Relaxed structures: Ta3Si on amorphous HfSiO4

The learned potential PET-MAD made the oxide and the electrode by melting and quenching. DFT then relaxed the atoms toward forces of 0.1 eV/Å.

A periodic stack of oxide and electrode (Hf19O76Si37Ta53), relaxed in r2SCAN:
185
Lattice="10.5 0 0 0 10.5 0 0 0 26.5622" pbc="T T T"
Si 3.516 4.11 0.071
O 7.055 5.275 0.069
O 3.149 5.702 0.059
Si 6.285 6.716 0.147
Si 6.678 3.695 0.166
O 3.056 8.372 0.153
Si 2.675 9.953 0.215
O 7.297 7.852 0.643
O 6.572 0.174 0.845
O 10.367 5.948 0.761
Si 10.187 10.293 0.876
O 3.842 0.268 0.976
Si 3.506 7.012 0.972
O 1.342 10.304 1.172
O 5.09 6.782 1.263
O 7.273 3.161 1.571
O 3.179 3.559 1.552
O 9.486 9.069 1.625
O 9.823 1.123 1.737
Si 5.219 0.324 1.817
Hf 7.58 9.116 2.116
O 0.206 3.245 2.269
O 2.738 7.091 2.361
Hf 0.13 5.209 2.569
O 5.447 9.439 2.684
O 5.179 1.537 2.837
Hf 8.684 2.602 2.783
Hf 0.994 1.352 3.042
Si 3.115 3.757 3.135
O 7.953 0.458 3.304
O 2.011 4.883 3.476
O 8.977 4.525 3.564
O 2.666 2.279 3.701
O 7.281 8.02 3.79
O 0.406 6.833 3.865
O 4.469 3.991 3.985
O 1.002 10.3 4.148
Hf 2.673 6.806 4.335
O 4.754 6.769 4.426
O 10.219 2.075 4.535
Hf 5.253 8.768 4.626
O 7.588 2.529 4.676
O 3.27 8.737 4.657
Si 7.552 0.863 4.823
Hf 4.639 1.916 4.77
O 6.063 0.321 5.146
O 7.225 5.734 5.267
Si 7.552 7.343 5.277
Si 10.434 6.914 5.423
O 3.493 0.663 5.683
Hf 8.675 4.2 5.712
O 9.063 7.719 5.684
Hf 5.144 5.17 5.774
Hf 2.035 9.889 5.803
O 8.684 0.46 5.912
O 10.226 5.396 5.902
O 3.083 5.505 5.921
O 1.225 7.734 6.02
Si 9.959 1.477 6.069
O 6.429 8.115 6.13
O 5.233 3.152 6.244
O 0.755 0.803 6.724
O 9.536 2.779 6.953
Ta 2.821 5.59 7.903
Si 7.371 4.685 8.058
Ta 1.546 8.096 8.241
Si 2.781 3.07 8.358
Ta 5.381 3.162 8.36
Ta 1.351 0.226 8.712
Si 5.49 0.561 8.841
Ta 5.584 6.365 8.785
Si 0.362 5.718 9.028
Ta 4.136 8.838 9.044
Ta 9.293 3.229 9.2
Ta 8.475 6.557 9.311
Ta 7.065 9.087 9.345
Si 9.219 0.13 9.44
Ta 3.493 1.513 10.245
Ta 7.292 1.647 10.343
Ta 1.302 3.636 10.341
Ta 4.116 4.448 10.402
Ta 2.335 6.583 10.488
Ta 10.408 8.311 10.512
Ta 7.038 4.723 10.763
Ta 2.54 9.472 11.017
Ta 0.298 1.164 11.219
Ta 4.8 7.339 11.307
Ta 5.481 10.296 11.483
Ta 10.158 5.524 11.595
Ta 7.493 7.526 11.658
Ta 8.585 10.156 12.048
Ta 5.199 2.917 12.267
Ta 8.757 2.938 12.409
Si 0.62 9.597 12.678
Ta 2.714 4.538 12.81
Si 0.699 2.992 13.038
Ta 2.603 1.158 13.054
Si 6.901 1.248 13.051
Si 8.052 5.384 13.094
Ta 1.862 7.172 13.09
Si 4.103 9.148 13.219
Ta 5.337 5.796 13.605
Ta 9.53 7.796 13.573
Ta 6.781 9.154 13.945
Ta 10.317 5.132 14.498
Ta 4.875 0.905 14.582
Ta 6.896 3.558 14.594
Ta 10.464 0.476 14.676
Si 4.31 3.645 14.792
Ta 2.114 9.133 14.803
Ta 7.606 6.574 15.317
Ta 7.819 1.043 15.416
Ta 1.848 2.857 15.412
Si 9.648 2.854 15.402
Ta 4.729 7.963 15.441
Ta 2.818 5.868 15.498
Ta 0.296 7.376 16.011
Ta 2.653 0.509 16.508
Ta 8.542 9.137 16.572
Ta 5.603 5.272 16.725
Ta 5.282 2.282 17.024
Si 0.584 9.641 17.065
Ta 5.815 10.028 17.079
Ta 0.564 4.346 17.235
Ta 8.043 3.712 17.269
Si 3.316 4.196 17.349
Si 6.559 7.575 17.518
Ta 10.252 1.484 17.6
Ta 3.168 8.495 17.584
Ta 9.051 6.405 17.75
Si 7.533 1.181 17.968
Si 1.656 6.52 18.086
Ta 2.312 2.279 18.544
Si 4.077 0.425 18.691
O 8.574 4.069 19.519
O 9.829 1.377 19.939
O 8.93 6.836 19.934
Si 8.112 5.373 20.342
Hf 10.388 3.318 20.396
O 1.749 2.217 20.486
O 6.582 5.519 20.699
O 7.564 0.46 21.124
Si 9.081 0.978 21.349
O 3.681 3.856 21.376
O 6.03 2.612 21.493
Si 9.685 6.912 21.453
O 9.225 5.297 21.652
O 0.745 7.142 21.675
Si 2.521 2.867 21.771
Si 6.379 1.15 22.008
O 9.081 2.549 21.957
Hf 5.499 4.472 21.979
O 5.096 0.204 22.21
O 1.176 3.772 22.218
O 8.82 7.92 22.346
O 9.847 0.063 22.414
O 1.844 9.634 22.939
O 2.805 1.853 23.009
O 6.356 7.634 23.007
O 4.436 5.803 23.161
Hf 1.803 7.594 23.316
O 6.928 4.377 23.399
O 7.149 1.425 23.491
Hf 3.641 10.489 23.526
Si 7.813 7.983 23.631
O 3.805 8.246 23.665
Hf 8.327 3.194 23.83
Si 5.032 7.145 23.797
Hf 0.334 10.45 24.133
O 0.041 1.971 24.294
Hf 1.091 3.659 24.254
O 1.303 5.831 24.306
O 7.706 9.415 24.376
O 0.41 8.213 24.601
O 9.737 4.426 24.738
O 8.383 6.913 24.698
O 5.041 0.187 24.966
O 2.277 0.001 25.308
Hf 6.877 0.443 25.284
O 5.493 7.043 25.342
Hf 10.133 6.375 25.407
O 2.556 3.426 25.552
O 7.393 2.642 25.66
O 9.775 10.431 25.909
O 5.075 3.666 26.43

A periodic stack of oxide and electrode (Hf19O76Si37Ta53), relaxed in r2SCAN:
185
Lattice="10.5 0 0 0 10.5 0 0 0 26.6165" pbc="T T T"
O 8.828 8.332 0.174
O 5.415 6.767 0.322
Hf 5.873 3.329 0.638
O 5.901 1.32 0.698
Si 1.533 7.017 0.709
O 9.944 0.593 0.842
O 4.287 4.512 0.881
O 5.693 9.299 0.853
O 3.524 0.254 1.064
O 8.718 6.143 1.376
O 1.349 8.517 1.364
Si 5.047 0.147 1.517
Si 5.307 7.85 1.523
Hf 1.683 0.641 1.724
O 1.646 6.151 2.075
O 1.928 2.465 2.202
O 3.883 7.881 2.208
Hf 8.24 8.235 2.218
Si 9.193 0.878 2.308
O 8.604 2.35 2.424
O 8.093 10.197 2.356
O 6.4 4.009 2.569
Hf 8.671 4.372 2.616
O 6.49 7.604 2.594
O 0.015 4.281 2.978
O 5.185 0.185 3.123
O 0.007 0.525 3.238
Hf 1.957 4.253 3.187
Hf 2.204 7.934 3.266
O 2.396 10.042 3.475
O 3.987 3.558 3.713
O 9.366 7.961 3.719
Si 5.415 4.339 3.847
O 5.172 5.938 4.036
O 2.598 6.133 4.294
O 8.291 5.145 4.377
Hf 4.232 10.254 4.795
O 3.888 8.205 4.856
Si 3.999 6.574 5
O 0.983 8.481 4.961
Hf 0.882 0.188 5.082
O 1.878 3.541 5.072
Si 9.886 8.23 5.233
O 5.813 3.795 5.323
O 2.736 0.994 5.411
O 0.135 1.832 5.741
O 5.17 1.22 5.804
Hf 3.73 2.794 5.826
Si 9.008 5.41 5.816
O 10.379 4.609 5.935
O 9.496 9.693 5.851
O 9.412 6.963 6.066
Si 0.7 3.242 6.368
O 4.184 5.951 6.454
Hf 5.857 5.004 7.032
O 7.907 5.058 6.967
O 2.147 3.098 7.36
O 4.765 3.285 7.566
Si 6.085 8.909 7.611
Ta 8.353 10.149 7.708
Ta 5.669 1.063 7.803
Si 9.712 2.952 8.3
Si 1.375 9.818 8.417
Si 7.832 7.671 8.755
Ta 2.739 1.619 8.908
Ta 3.93 9.685 8.858
Ta 7.724 4.849 9.181
Ta 1.632 4.24 9.414
Ta 5.264 3.676 9.556
Ta 7.794 1.734 9.659
Ta 5.372 7.255 9.696
Si 0.101 1.273 9.805
Ta 2.189 7.674 9.85
Ta 9.744 9.152 9.827
Si 0.032 6.318 9.977
Ta 6.803 9.667 10.105
Si 3.574 5.599 10.525
Ta 9.789 3.789 10.74
Ta 4.647 1.329 10.828
Ta 1.966 10.235 11.075
Ta 8.315 6.46 11.34
Si 4.542 9.293 11.354
Si 5.927 5.541 11.54
Ta 1.757 2.461 11.68
Ta 7.22 3.248 11.874
Ta 9.409 1.047 12.144
Ta 1.425 5.329 12.129
Ta 0.443 8.075 12.087
Si 8.425 9.027 12.142
Ta 4.122 3.773 12.354
Ta 6.57 0.5 12.649
Ta 3.182 7.552 12.633
Ta 6.135 8.021 13.098
Ta 9.874 3.801 13.421
Ta 3.65 0.115 13.486
Si 1.08 1.073 13.691
Ta 7.043 5.053 13.889
Ta 9.169 6.998 13.866
Ta 5.015 2.524 14.614
Ta 2.011 3.39 14.621
Ta 4.328 5.539 14.552
Ta 8.797 9.884 14.582
Ta 1.23 9.21 14.75
Ta 7.728 2.192 14.824
Ta 1.54 6.373 14.751
Ta 4.01 8.284 15.262
Ta 5.954 10.311 15.284
Ta 9.352 4.783 15.781
Ta 6.961 7.363 15.789
Ta 10.359 1.807 15.952
Ta 9.925 7.59 16.315
Ta 3.243 0.467 16.51
Ta 6.314 4.513 16.603
Si 3.71 3.674 16.695
Ta 8.01 0.123 17.135
Ta 1.401 5.126 17.182
Ta 4.081 6.26 17.304
Si 8.146 2.863 17.361
Ta 2.201 8.145 17.397
Ta 5.672 1.879 17.461
Ta 0.256 9.956 17.475
Ta 5.346 9.104 17.731
Ta 1.698 2.176 18.05
Ta 8.692 5.696 18.167
Si 8.066 8.267 18.157
Si 6.358 6.643 18.295
Si 10.218 3.679 18.439
Si 9.736 1.399 18.669
Si 0.177 7.256 18.756
Si 3.769 0.787 19.075
O 3.449 7.688 19.075
O 5.058 1.968 19.508
O 2.491 1.704 19.929
O 4.182 10.203 20.267
Si 3.379 7.016 20.516
O 2.132 6.015 20.829
O 4.784 6.234 20.798
O 7.521 2.704 21.016
Hf 5.596 2.658 21.33
Hf 1.758 1.898 21.825
O 3.305 8.093 21.815
O 10.346 2.152 21.896
O 7.102 5.657 22.134
O 3.963 1.77 22.197
Si 1.567 5.38 22.219
Si 5.523 5.837 22.183
Hf 4.16 10.14 22.201
O 2.161 3.869 22.403
Hf 8.503 1.993 22.51
O 4.959 4.301 22.463
O 10.498 5.591 22.482
O 8.478 0.009 22.578
O 6.012 9.456 22.569
O 2.103 10.47 22.552
O 6.375 1.738 23.11
O 8.291 7.913 23.1
Si 7.53 9.333 23.148
Hf 8.697 5.98 23.244
O 4.985 6.904 23.291
O 2.437 6.118 23.411
Si 3.43 7.39 23.355
O 8.533 3.723 23.877
O 1.685 1.932 24.02
Hf 3.724 3.687 24.134
O 3.025 8.57 24.323
O 4.182 0.322 24.401
Hf 2.088 10.378 24.569
O 7.317 9.761 24.784
Hf 5.95 0.946 24.854
O 0.172 9.802 24.857
O 4.479 5.231 25.024
O 8.272 1.547 25.212
O 8.552 6.104 25.221
O 5.163 2.78 25.325
Si 8.701 3.134 25.396
Si 1.293 2.582 25.492
O 2.329 3.79 25.574
O 10.286 3.124 25.782
Hf 9.117 10.176 25.838
O 1.648 1.186 26.266
O 0.297 6.62 26.365
O 2.843 6.684 26.45
Si 4.183 5.796 26.497
Si 9.201 6.716 26.531
O 7.735 3.735 26.573

A periodic stack of oxide and electrode (Hf19O76Si37Ta53), relaxed in r2SCAN:
185
Lattice="10.5 0 0 0 10.5 0 0 0 26.818" pbc="T T T"
O 9.168 3.725 0.014
O 3.744 10.161 0.014
Si 8.763 9.148 0.235
O 1.767 3.311 0.325
O 8.407 0.238 0.479
Hf 7.425 4.399 0.613
O 5.511 7.908 0.571
O 1.187 0.565 0.901
Hf 0.048 4.597 1.049
O 4.17 2.01 1.067
O 2.592 8.055 1.156
O 7.031 2.45 1.568
O 8.561 8.292 1.576
Si 7.497 0.864 1.65
Hf 2.074 2.014 1.838
Hf 4.682 9.224 1.793
O 6.076 0.128 1.927
O 5.602 4.696 1.857
O 8.72 5.376 1.857
O 0.614 6.433 2.214
O 0.377 3.095 2.501
Si 1.856 7.456 2.485
Hf 5.199 2.821 2.732
O 3.204 10.383 2.686
O 8.425 0.711 2.999
Hf 9.096 7.033 3.019
O 1.08 8.807 3.117
O 3.244 3.175 3.172
Hf 5.37 6.13 3.396
O 5.334 8.288 3.428
O 3.058 6.924 3.484
Si 2.012 10.036 3.732
O 1.446 1.095 3.848
O 7.217 6.648 3.782
O 5.973 4.181 4.244
O 8.599 8.745 4.242
Hf 10.208 2.351 4.32
O 8.415 3.16 4.415
Si 8.47 10.352 4.397
O 4.884 1.714 4.463
O 9.715 6.038 4.694
O 2.519 9.494 5.131
O 7.005 10.322 5.141
O 9.628 0.631 5.179
Hf 3.011 2.467 5.159
Si 7.158 3.702 5.242
O 5.134 6.645 5.326
Hf 6.689 8.177 5.284
O 1.016 3.22 5.534
Hf 3.396 7.742 5.533
O 3.406 4.138 5.952
Si 9.053 5.939 6.134
O 4.956 9.169 6.124
O 7.766 4.87 6.235
O 1.93 6.677 6.152
Hf 5.492 0.795 6.279
O 6.586 2.669 6.374
O 8.338 7.368 6.54
O 3.559 1.37 6.812
Hf 1.746 4.849 6.779
O 10.168 5.303 7.138
Ta 7.086 3.809 8.217
Ta 5.048 8.91 8.18
Si 5.925 6.253 8.345
Ta 7.873 8.123 8.432
Si 3.636 6.628 8.723
Ta 6.996 0.21 8.767
Ta 3.504 0.782 8.846
Si 9.316 2.154 8.919
Ta 10.102 4.769 9.145
Si 2.08 3.651 9.22
Si 5.634 2.191 9.746
Si 10.247 7.414 9.865
Ta 2.635 8.746 9.899
Ta 10.44 10.24 9.934
Ta 7.789 6.122 10.116
Ta 5.004 4.65 10.275
Ta 1.949 5.888 10.615
Ta 5.214 7.427 10.711
Ta 8.043 3.716 10.789
Ta 8.041 1.052 10.969
Ta 0.351 2.72 11.107
Ta 5.204 10.34 11.106
Ta 3.329 2.572 11.299
Ta 8.211 8.646 11.344
Ta 2.135 0.297 11.775
Ta 0.748 8.355 12.042
Ta 9.803 5.75 12.213
Ta 6.058 2.54 12.33
Si 3.508 8.71 12.557
Ta 10.012 0.286 12.699
Si 1.781 4.474 12.836
Ta 6.806 5.399 12.838
Ta 3.903 6.081 12.864
Ta 7.186 0.228 13.364
Ta 8.841 2.86 13.393
Ta 5.993 8.143 13.377
Ta 4.221 0.547 13.804
Ta 4.156 3.581 13.794
Ta 8.961 8.375 13.946
Ta 1.352 2.083 14.172
Ta 0.822 6.885 14.474
Si 0.081 4.408 14.586
Ta 1.408 9.726 14.604
Ta 6.615 2.706 15.064
Ta 8.451 5.695 15.183
Ta 3.962 7.87 15.193
Ta 9.147 0.595 15.366
Ta 2.595 4.968 15.468
Ta 5.517 5.551 15.59
Si 6.95 7.853 15.906
Ta 6.035 10.309 15.874
Ta 3.932 2.099 16.146
Si 3.515 10.044 16.436
Ta 9.666 8.513 16.542
Ta 9.587 3.005 16.564
Ta 1.877 7.953 16.943
Ta 1.236 0.68 16.994
Si 1.674 3.153 16.971
Ta 0.263 5.535 17.019
Si 7.227 4.275 17.243
Si 3.613 6.108 17.461
Ta 7.086 1.705 17.559
Ta 5.013 8.229 17.845
Si 9.443 0.661 18.022
Ta 7.968 6.723 18.046
Ta 7.5 9.448 18.203
Ta 4.43 3.538 18.282
Si 5.705 5.74 18.495
Ta 4.772 0.683 18.581
Si 0.291 9.276 18.785
Si 2.733 9.605 18.78
O 0.512 4.913 19.616
O 3.145 3.825 19.999
O 8.716 6.406 19.989
O 8.63 3.815 20.346
O 7.625 9.684 20.305
Si 9.58 5.096 20.43
Si 1.85 4.619 20.591
O 5.433 0.67 20.762
O 6.054 3.567 21.068
Hf 7.664 7.845 21.101
Hf 4.465 2.458 21.192
O 2.238 6.041 21.232
Si 6.959 0.317 21.255
O 7.878 1.622 21.317
Si 7.588 3.203 21.42
O 1.266 3.639 21.751
O 9.908 5.324 21.968
O 6.031 7.329 22.059
O 2.079 8.515 22.122
O 2.497 1.547 22.472
O 9.052 7.693 22.505
Si 2.212 6.976 22.555
O 7.075 10.021 22.672
O 3.641 3.725 22.851
O 7.886 3.709 22.927
Si 2.128 3.069 22.979
Si 9.808 6.413 23.146
Hf 2.477 10.132 23.135
O 5.516 1.907 23.213
O 3.665 6.735 23.288
Si 5.279 6.838 23.401
O 0.895 6.645 23.515
O 4.297 9.799 23.588
O 5.961 5.327 23.689
Hf 5.885 0.202 24.11
Si 7.487 4.71 24.133
O 8.745 5.745 24.242
O 1.497 3.399 24.42
Hf 4.843 3.475 24.518
O 5.678 7.686 24.724
O 1.679 9.941 24.82
O 3.81 1.92 25.29
O 6.826 3.751 25.32
O 3.555 4.587 25.538
Si 1.993 4.229 25.783
O 7.648 8.666 25.945
O 5.948 0.829 26.022
O 0.984 5.4 26.241
Si 6.478 7.545 26.158
O 7.056 6.07 26.392
Si 4.426 1.097 26.539
O 10.261 8.91 26.543
Hf 1.629 9.489 26.733
